Relaxed surfaces of InNbHf2 (Cmcm)

Miller indices refer to the conventional cell with roughly a = 6.5 Å, b = 10.2 Å, c = 5.0 Å. A slab's termination, or an adsorbate's site, needn't be the most stable one. Unless it was free, the lattice is the bulk crystal's, which may come from another functional.

A (110) slab (12 Hf, 6 In and 6 Nb atoms), relaxed in r2SCAN+rVV10:
24
Lattice="4.9799 0 0 0 6.0062 0 0 0 29.7536" pbc="T T F"
Hf 1.245 1.795 7.548
In 1.245 4.848 7.528
Hf 3.735 3.555 8.552
Nb 3.735 0.747 8.736
Nb 1.245 2.935 10.149
Hf 1.245 0.066 10.201
In 3.735 4.685 11.271
Hf 3.735 1.763 11.373
Hf 1.245 4.292 12.936
In 1.245 1.353 13.011
Hf 3.735 0.001 14.053
Nb 3.735 3.118 14.133
Nb 1.245 5.405 15.62
Hf 1.245 2.516 15.7
In 3.735 1.163 16.742
Hf 3.735 4.231 16.817
Hf 1.245 0.754 18.381
In 1.245 3.838 18.483
Hf 3.735 2.45 19.553
Nb 3.735 5.588 19.605
Nb 1.245 1.769 21.018
Hf 1.245 4.968 21.201
Hf 3.735 0.722 22.205
In 3.735 3.675 22.226

A (010) slab (12 Hf, 6 In and 6 Nb atoms), relaxed in r2SCAN+rVV10:
24
Lattice="4.9799 0 0 0 6.4745 0 0 0 28.3194" pbc="T T F"
In 3.735 0 7.414
Nb 3.735 3.237 7.904
Hf 1.245 1.657 8.058
Hf 1.245 4.817 8.058
Hf 3.735 1.601 10.163
Hf 3.735 4.873 10.163
Nb 1.245 3.237 10.491
In 1.245 0 10.662
In 3.735 3.237 12.591
Nb 3.735 0 12.811
Hf 1.245 1.623 13.12
Hf 1.245 4.852 13.12
Hf 3.735 1.623 15.2
Hf 3.735 4.852 15.2
Nb 1.245 0 15.509
In 1.245 3.237 15.729
In 3.735 0 17.657
Nb 3.735 3.237 17.829
Hf 1.245 1.601 18.156
Hf 1.245 4.873 18.156
Hf 3.735 1.657 20.261
Hf 3.735 4.817 20.261
Nb 1.245 3.237 20.415
In 1.245 0 20.905

A (001) slab (12 Hf, 6 In and 6 Nb atoms), relaxed in r2SCAN+rVV10:
24
Lattice="6.0062 0 0 -2.5165 5.4536 0 0 0 27.4497" pbc="T T F"
In 4.763 0.795 7.356
Hf 1.792 0.784 7.558
Hf 3.528 3.498 7.558
Nb 0.563 3.483 7.655
Hf 0.022 1.894 9.955
Nb 2.919 1.976 9.995
In -1.154 4.582 10.02
Hf 1.779 4.64 9.955
Hf 1.748 0.803 12.485
In 4.685 0.846 12.466
Nb 0.585 3.469 12.496
Hf 3.493 3.529 12.485
Hf -0.003 1.924 14.965
Nb 2.905 1.985 14.954
In -1.195 4.608 14.984
Hf 1.741 4.65 14.965
In 4.644 0.872 17.43
Hf 1.711 0.814 17.495
Nb 0.571 3.478 17.454
Hf 3.468 3.559 17.495
Nb 2.927 1.97 19.795
Hf -0.039 1.956 19.892
Hf 1.698 4.669 19.892
In -1.274 4.658 20.094

A (221) slab (20 Hf, 10 In and 10 Nb atoms), relaxed in r2SCAN+rVV10:
40
Lattice="6.0062 0 0 2.5165 11.3551 0 0 0 24.8844" pbc="T T F"
In 3.832 10.784 7.399
Hf 2.59 4.895 7.591
Hf 6.766 10.663 7.617
In 7.223 7.597 7.688
Hf 5.905 2.06 7.811
Nb 5.402 4.98 7.774
Hf 4.251 7.712 7.787
Nb 3.058 1.973 7.924
Hf 2.467 9.352 9.842
In 1.337 3.71 9.942
Nb 5.387 9.342 9.882
Hf 4.275 3.661 10.011
Hf 1.688 0.727 10.148
Nb 3.115 6.389 10.077
Hf 5.998 6.38 10.146
In 4.648 0.685 10.228
In 7.328 8.043 12.246
Hf 6.029 2.365 12.34
Hf 4.249 8.024 12.287
Nb 2.904 2.327 12.416
Hf 5.983 10.738 12.544
Nb 3.102 10.777 12.469
Hf 1.757 5.08 12.597
In 4.685 5.061 12.638
Hf 1.802 1.022 14.737
In 4.848 1.064 14.656
Hf 6.014 6.724 14.738
Nb 2.891 6.715 14.808
In 4.67 9.394 14.942
Hf 7.738 9.443 14.873
Hf 3.539 3.752 15.043
Nb 6.626 3.762 15.002
Nb 2.948 11.13 16.96
Hf 1.755 5.392 17.098
Nb 6.61 8.124 17.11
Hf 6.108 11.044 17.073
In 4.79 5.507 17.196
Hf 5.246 2.441 17.267
Hf 3.416 8.209 17.294
In 2.174 2.32 17.486
